Relaxed structures from a DFT study of these cases, among others:
- the reaction ScCl2* + F* + HCl(g) → ScCl3* + HF(g) at a top Sc atom (originally bonded to 5 F) on ScF3(100) at its fivefold site
- the reaction ScCl3* → Sc vacancy + ScCl3(g) at a top Sc atom (originally bonded to 5 F) on ScF3(100) at its fivefold site
- the reaction Sc* + 3 F* → Sc vacancy + ScF3(g) at a top Sc atom (originally bonded to 5 F) on ScF3(100) at its fivefold site
- the reaction Sc* + 3 F* + 3 HCl(g) → Sc vacancy + ScCl3(g) + 3 HF(g) at a top Sc atom (originally bonded to 5 F) on ScF3(100) at its fivefold site
- the etch reaction ScF3(s) + 3 HCl(g) → ScCl3(g) + 3 HF(g) of bulk ScF3 (Pm-3m)
- the reaction ScCl2* + F* + SiCl4(g) → ScCl3* + SiFCl3(g) at a top Sc atom (originally bonded to 5 F) on ScF3(100) at its fivefold site
- the reaction Sc* + 3 F* + 3 SiCl4(g) → Sc vacancy + ScCl3(g) + 3 SiFCl3(g) at a top Sc atom (originally bonded to 5 F) on ScF3(100) at its fivefold site
- a top Sc atom (originally bonded to 5 F) carrying 2 Cl (the surface has 2 F fewer) on ScF3(100) at its fivefold site

They can include metastable forms and reference structures, such as a clean host or a free molecule. Learned potentials proposed many of the starting structures, and made any amorphous part.

A slab (Cl3F87Sc30), relaxed in r2SCAN+rVV10 with the first 35 atoms held:
120
Lattice="12.7155 0 0 0 12.7155 0 0 0 32.5" pbc="T T F"
F 8.837 1.39 6.002
F 1.21 3.934 6.002
F 6.298 6.477 6
F 11.379 9.02 6.001
F 3.749 11.561 6.002
Sc 8.912 1.263 7.825
Sc 1.282 3.806 7.824
Sc 6.368 6.349 7.822
Sc 11.455 8.892 7.823
Sc 3.825 11.435 7.824
F 10.866 0.598 7.906
F 0.639 1.844 7.917
F 3.237 3.141 7.907
F 5.725 4.387 7.915
F 8.323 5.684 7.906
F 10.812 6.931 7.918
F 0.694 8.227 7.903
F 3.183 9.474 7.919
F 5.78 10.771 7.904
F 8.268 12.017 7.918
F 4.487 0.663 8.087
F 6.963 1.904 8.101
F 9.573 3.205 8.089
F 12.049 4.447 8.099
F 1.943 5.748 8.091
F 4.419 6.989 8.096
F 7.029 8.292 8.088
F 9.506 9.533 8.1
F 12.117 10.835 8.087
F 1.877 12.076 8.102
Sc 0.005 0.001 8.293
Sc 5.091 2.544 8.293
Sc 10.177 5.087 8.293
Sc 2.548 7.63 8.292
Sc 7.634 10.173 8.293
F 9.022 1.247 10.036
F 1.349 3.727 9.981
F 6.437 6.301 9.998
F 11.523 8.877 9.966
F 3.915 11.36 9.98
F 12.597 0.085 10.211
F 4.994 2.568 10.199
F 9.984 5.115 10.196
F 2.503 7.732 10.21
F 7.535 10.23 10.209
F 12.093 4.56 11.821
F 10.702 7.039 11.93
Sc 11.456 8.894 11.92
Sc 3.823 11.452 11.931
Sc 8.901 1.275 12.018
F 7.031 2.032 11.966
Sc 1.269 3.818 11.954
F 5.588 4.483 11.984
Sc 6.378 6.349 11.974
F 8.169 12.115 11.99
F 1.945 12.182 11.965
F 4.576 0.609 12.108
F 3.137 3.045 12.14
F 2.045 5.692 12.084
F 4.512 7.134 12.094
F 7.125 8.239 12.083
F 9.571 9.637 12.074
F 12.175 10.771 12.099
F 0.547 1.934 12.155
Sc 5.098 2.561 12.232
F 9.662 3.157 12.22
Sc 10.202 5.101 12.218
F 8.261 5.631 12.232
F 0.606 8.166 12.156
F 3.08 9.595 12.154
Sc 7.638 10.19 12.247
F 5.685 10.695 12.231
Sc 0.006 0 12.266
F 10.778 0.549 12.304
Sc 2.561 7.637 12.268
F 0.862 3.979 13.954
F 6.272 6.04 14.006
F 11.365 8.782 14.011
F 3.743 11.572 14.016
F 8.637 1.153 14.108
F 5.453 2.552 14.2
F 10.535 5.51 14.151
F 2.554 7.679 14.22
F 7.799 10.573 14.207
F 0.195 12.559 14.209
F 3.183 3.498 14.779
F 6.917 8.319 14.814
F 9.455 3.414 15.089
F 10.904 0.933 15.837
Sc 1.451 3.836 15.845
Sc 6.448 6.615 15.883
Sc 11.415 8.846 15.927
Sc 3.806 11.583 15.924
Sc 9.07 1.642 15.979
Sc 4.655 2.927 16.023
Sc 7.49 9.818 16.045
F 4.227 0.85 16.104
F 0.814 1.939 16.064
Sc 10.26 5.013 16.081
F 8.334 5.821 16.144
F 4.583 7.27 16.139
F 9.434 9.2 16.134
F 12.222 4.481 16.215
F 2.007 5.739 16.16
F 0.584 8.309 16.165
F 3.174 9.713 16.158
F 11.925 10.75 16.184
F 5.672 10.798 16.207
Sc 12.707 0.041 16.303
F 5.507 4.768 16.254
Sc 2.585 7.715 16.34
F 1.945 12.07 16.377
F 10.887 6.946 16.481
Cl 8.528 11.981 16.941
Cl 6.835 2.167 17.029
F 3.027 3.286 17.16
F 7.006 8.204 17.19
Cl 9.92 3.282 17.86
F 12.46 0.099 18.115
F 2.554 7.748 18.174

A slab (Cl3F87Sc30), relaxed in r2SCAN+rVV10 with the first 35 atoms held:
120
Lattice="12.7155 0 0 0 12.7155 0 0 0 32.5" pbc="T T F"
F 8.837 1.39 6.002
F 1.21 3.934 6.002
F 6.298 6.477 6
F 11.379 9.02 6.001
F 3.749 11.561 6.002
Sc 8.912 1.263 7.825
Sc 1.282 3.806 7.824
Sc 6.368 6.349 7.822
Sc 11.455 8.892 7.823
Sc 3.825 11.435 7.824
F 10.866 0.598 7.906
F 0.639 1.844 7.917
F 3.237 3.141 7.907
F 5.725 4.387 7.915
F 8.323 5.684 7.906
F 10.812 6.931 7.918
F 0.694 8.227 7.903
F 3.183 9.474 7.919
F 5.78 10.771 7.904
F 8.268 12.017 7.918
F 4.487 0.663 8.087
F 6.963 1.904 8.101
F 9.573 3.205 8.089
F 12.049 4.447 8.099
F 1.943 5.748 8.091
F 4.419 6.989 8.096
F 7.029 8.292 8.088
F 9.506 9.533 8.1
F 12.117 10.835 8.087
F 1.877 12.076 8.102
Sc 0.005 0.001 8.293
Sc 5.091 2.544 8.293
Sc 10.177 5.087 8.293
Sc 2.548 7.63 8.292
Sc 7.634 10.173 8.293
F 8.975 1.13 10.032
F 1.376 3.669 9.976
F 6.439 6.215 9.973
F 11.516 8.794 9.975
F 3.935 11.322 9.969
F 12.622 0.253 10.191
F 4.983 2.673 10.213
F 10.026 5.226 10.193
F 2.474 7.75 10.207
F 7.561 10.354 10.205
F 12.044 10.854 11.823
F 1.89 12.025 11.805
F 9.494 3.197 11.948
Sc 1.277 3.793 11.924
F 12.054 4.386 11.876
Sc 6.373 6.352 11.924
F 6.928 8.286 11.924
Sc 11.454 8.908 11.946
Sc 3.812 11.434 11.919
Sc 8.912 1.264 12.012
F 6.97 1.833 11.966
F 1.867 5.722 12.014
F 4.437 6.919 11.992
F 9.502 9.456 12.016
F 4.389 0.655 12.058
F 10.896 6.961 12.089
F 0.712 1.874 12.242
F 5.794 4.433 12.198
Sc 10.187 5.075 12.215
F 0.658 8.303 12.216
F 3.247 9.509 12.185
F 5.728 10.877 12.22
Sc 0.021 12.69 12.207
F 10.843 0.667 12.255
Sc 5.105 2.534 12.273
F 3.193 3.23 12.282
F 8.298 5.792 12.25
Sc 2.551 7.612 12.264
Sc 7.625 10.163 12.255
F 8.337 12.053 12.301
F 11.484 9.359 13.941
F 0.971 3.969 13.968
F 6.308 6.516 14.003
F 3.58 11.556 13.991
F 8.775 1.525 14.091
F 0.468 12.375 14.139
F 5.314 2.436 14.226
F 10.213 4.701 14.171
F 2.647 7.472 14.216
F 7.534 9.899 14.188
F 10.813 7.081 14.742
F 11.064 0.683 15.05
F 3.084 3.153 15.545
F 8.624 11.91 15.732
Sc 11.381 8.733 15.824
Sc 9.287 1.043 15.949
Sc 1.246 3.792 15.856
Sc 6.376 6.387 15.914
Sc 3.726 11.454 15.904
Sc 10.367 5.576 15.995
F 0.569 8.107 15.993
F 8.364 5.985 16.08
F 9.512 9.343 16.15
F 3.151 9.559 16.104
F 5.629 10.901 16.074
Sc 12.632 12.608 16.073
F 4.197 0.645 16.18
F 0.608 1.895 16.211
F 5.859 4.471 16.152
F 12.224 4.765 16.192
F 12.093 10.656 16.197
Sc 4.93 2.588 16.293
F 2.036 5.553 16.31
F 4.507 6.928 16.272
Sc 2.529 7.577 16.344
Sc 7.622 10.183 16.284
F 6.885 8.247 16.388
F 1.838 12.024 16.486
Cl 7.036 1.404 17.016
Cl 9.73 3.339 16.953
F 10.897 7.146 17.143
Cl 10.904 0.241 17.842
F 4.221 2.944 17.953
F 7.644 10.52 18.081
F 2.438 7.75 18.164

A slab (Cl3F87Sc30), relaxed in r2SCAN+rVV10 with the first 35 atoms held:
120
Lattice="12.7155 0 0 0 12.7155 0 0 0 32.5" pbc="T T F"
F 8.837 1.39 6.002
F 1.21 3.934 6.002
F 6.298 6.477 6
F 11.379 9.02 6.001
F 3.749 11.561 6.002
Sc 8.912 1.263 7.825
Sc 1.282 3.806 7.824
Sc 6.368 6.349 7.822
Sc 11.455 8.892 7.823
Sc 3.825 11.435 7.824
F 10.866 0.598 7.906
F 0.639 1.844 7.917
F 3.237 3.141 7.907
F 5.725 4.387 7.915
F 8.323 5.684 7.906
F 10.812 6.931 7.918
F 0.694 8.227 7.903
F 3.183 9.474 7.919
F 5.78 10.771 7.904
F 8.268 12.017 7.918
F 4.487 0.663 8.087
F 6.963 1.904 8.101
F 9.573 3.205 8.089
F 12.049 4.447 8.099
F 1.943 5.748 8.091
F 4.419 6.989 8.096
F 7.029 8.292 8.088
F 9.506 9.533 8.1
F 12.117 10.835 8.087
F 1.877 12.076 8.102
Sc 0.005 0.001 8.293
Sc 5.091 2.544 8.293
Sc 10.177 5.087 8.293
Sc 2.548 7.63 8.292
Sc 7.634 10.173 8.293
F 9.018 1.23 10.034
F 1.341 3.725 9.978
F 6.468 6.294 9.984
F 11.546 8.874 9.968
F 3.92 11.343 9.972
F 12.585 0.104 10.206
F 5.011 2.628 10.196
F 9.965 5.124 10.198
F 2.473 7.741 10.209
F 7.537 10.208 10.217
F 12.073 4.521 11.825
F 7.019 1.996 11.943
Sc 6.38 6.359 11.936
F 10.741 7.029 11.9
Sc 11.456 8.899 11.923
Sc 3.821 11.446 11.922
F 1.928 12.134 11.911
Sc 8.908 1.283 12.017
Sc 1.266 3.82 11.95
F 4.493 7.074 12.001
F 4.518 0.625 12.061
F 3.162 3.113 12.115
F 5.659 4.475 12.081
F 1.997 5.709 12.068
F 9.559 9.6 12.051
F 12.13 10.791 12.086
F 8.219 12.105 12.058
F 0.604 1.921 12.163
Sc 5.098 2.551 12.226
F 9.62 3.183 12.201
Sc 10.202 5.114 12.223
F 0.625 8.211 12.21
F 7.064 8.25 12.189
F 3.133 9.568 12.159
F 5.7 10.755 12.221
Sc 0.014 0.002 12.257
F 10.8 0.599 12.305
F 8.26 5.674 12.265
Sc 2.563 7.632 12.271
Sc 7.642 10.197 12.287
F 0.869 3.994 13.948
F 6.236 6.223 13.999
F 11.337 8.784 14.007
F 3.693 11.566 14
F 8.658 1.198 14.094
F 10.536 5.577 14.149
F 5.423 2.423 14.187
F 2.684 7.613 14.226
F 7.729 10.345 14.249
F 0.25 12.535 14.187
F 3.154 3.354 14.762
F 9.495 3.482 15.044
F 11.015 1.065 15.706
F 7.014 8.21 15.746
Sc 1.46 3.797 15.836
Sc 9.158 1.704 15.949
Sc 6.387 6.355 15.897
Sc 11.44 8.859 15.925
Sc 3.796 11.502 15.913
F 0.885 1.897 16.047
Sc 4.605 2.75 16.014
Sc 10.295 5.037 16.08
F 2.041 5.689 16.141
F 0.621 8.277 16.095
F 11.989 10.753 16.148
F 4.163 0.767 16.154
F 12.237 4.467 16.205
F 5.447 4.595 16.165
F 8.292 5.721 16.226
F 9.534 9.313 16.231
F 3.276 9.609 16.152
F 5.717 11.005 16.161
Sc 0.006 0.032 16.277
F 4.608 7.106 16.356
Sc 2.598 7.652 16.359
Sc 7.602 10.088 16.353
F 1.929 11.973 16.397
F 10.885 6.957 16.485
Cl 6.85 2.111 16.954
Cl 8.851 12.175 17.005
F 3.025 3.253 17.161
Cl 9.934 3.309 17.846
F 12.396 0.146 18.072
F 7.261 9.54 18.069
F 2.443 7.711 18.183

A slab (Cl3F87Sc30), relaxed in r2SCAN+rVV10 with the first 35 atoms held:
120
Lattice="12.7155 0 0 0 12.7155 0 0 0 32.5" pbc="T T F"
F 8.837 1.39 6.002
F 1.21 3.934 6.002
F 6.298 6.477 6
F 11.379 9.02 6.001
F 3.749 11.561 6.002
Sc 8.912 1.263 7.825
Sc 1.282 3.806 7.824
Sc 6.368 6.349 7.822
Sc 11.455 8.892 7.823
Sc 3.825 11.435 7.824
F 10.866 0.598 7.906
F 0.639 1.844 7.917
F 3.237 3.141 7.907
F 5.725 4.387 7.915
F 8.323 5.684 7.906
F 10.812 6.931 7.918
F 0.694 8.227 7.903
F 3.183 9.474 7.919
F 5.78 10.771 7.904
F 8.268 12.017 7.918
F 4.487 0.663 8.087
F 6.963 1.904 8.101
F 9.573 3.205 8.089
F 12.049 4.447 8.099
F 1.943 5.748 8.091
F 4.419 6.989 8.096
F 7.029 8.292 8.088
F 9.506 9.533 8.1
F 12.117 10.835 8.087
F 1.877 12.076 8.102
Sc 0.005 0.001 8.293
Sc 5.091 2.544 8.293
Sc 10.177 5.087 8.293
Sc 2.548 7.63 8.292
Sc 7.634 10.173 8.293
F 8.883 1.165 10.034
F 1.239 3.721 9.973
F 6.435 6.212 9.977
F 11.497 8.803 9.982
F 3.816 11.375 9.967
F 0.046 0.172 10.208
F 5.142 2.633 10.211
F 10.103 5.194 10.205
F 2.473 7.722 10.205
F 7.662 10.314 10.203
F 12.038 10.858 11.835
F 9.423 3.229 11.944
F 3.204 3.272 11.905
Sc 1.267 3.79 11.927
Sc 6.362 6.357 11.927
Sc 3.82 11.426 11.92
Sc 8.902 1.278 12.016
F 4.421 6.888 11.98
F 6.913 8.289 11.951
Sc 11.458 8.915 11.957
F 5.76 10.886 12.001
F 4.368 0.666 12.073
F 10.834 0.717 12.082
F 12.05 4.362 12.109
F 1.817 5.73 12.057
F 10.896 6.962 12.089
F 9.504 9.447 12.096
F 3.255 9.499 12.137
F 6.938 1.818 12.197
F 0.724 1.871 12.233
Sc 5.061 2.553 12.243
F 5.819 4.421 12.234
Sc 10.169 5.086 12.239
F 8.291 5.824 12.243
F 0.665 8.314 12.194
F 1.896 12.002 12.189
Sc 2.544 7.608 12.262
Sc 7.628 10.169 12.259
F 8.338 12.061 12.304
Sc 12.7 12.699 12.276
F 1.408 3.803 14.025
F 6.267 6.509 14.011
F 11.557 9.349 13.952
F 4.041 11.369 13.968
F 9.102 1.442 14.096
F 4.497 2.717 14.161
F 10.125 4.695 14.192
F 2.676 7.509 14.211
F 7.438 9.965 14.196
F 12.532 12.615 14.24
F 10.831 7.064 14.743
F 6.792 2.195 15.038
F 7.766 12.218 15.721
Sc 11.39 8.749 15.834
F 1.971 12.049 15.813
Sc 8.403 1.36 15.946
Sc 1.282 3.747 15.937
Sc 6.367 6.429 15.921
Sc 3.828 11.394 15.866
Sc 10.352 5.579 15.994
F 8.352 6.061 16.008
F 0.551 8.033 15.984
F 9.527 9.481 15.999
F 4.401 0.622 16.053
F 0.548 1.915 16.142
Sc 5.089 2.545 16.077
F 3.112 9.56 16.138
F 5.763 4.504 16.235
F 12.199 4.661 16.155
F 2.022 5.564 16.238
F 4.506 6.968 16.281
Sc 2.51 7.58 16.34
Sc 7.621 10.223 16.306
F 12.192 10.548 16.331
F 6.903 8.267 16.406
F 5.604 10.735 16.385
Sc 0.059 12.534 16.36
F 3.15 3.114 16.489
Cl 10.369 0.255 16.975
Cl 9.422 3.464 16.99
F 10.841 7.164 17.142
Cl 6.618 1.708 17.846
F 7.91 10.517 18.086
F 0.652 12.588 18.093
F 2.427 7.646 18.169
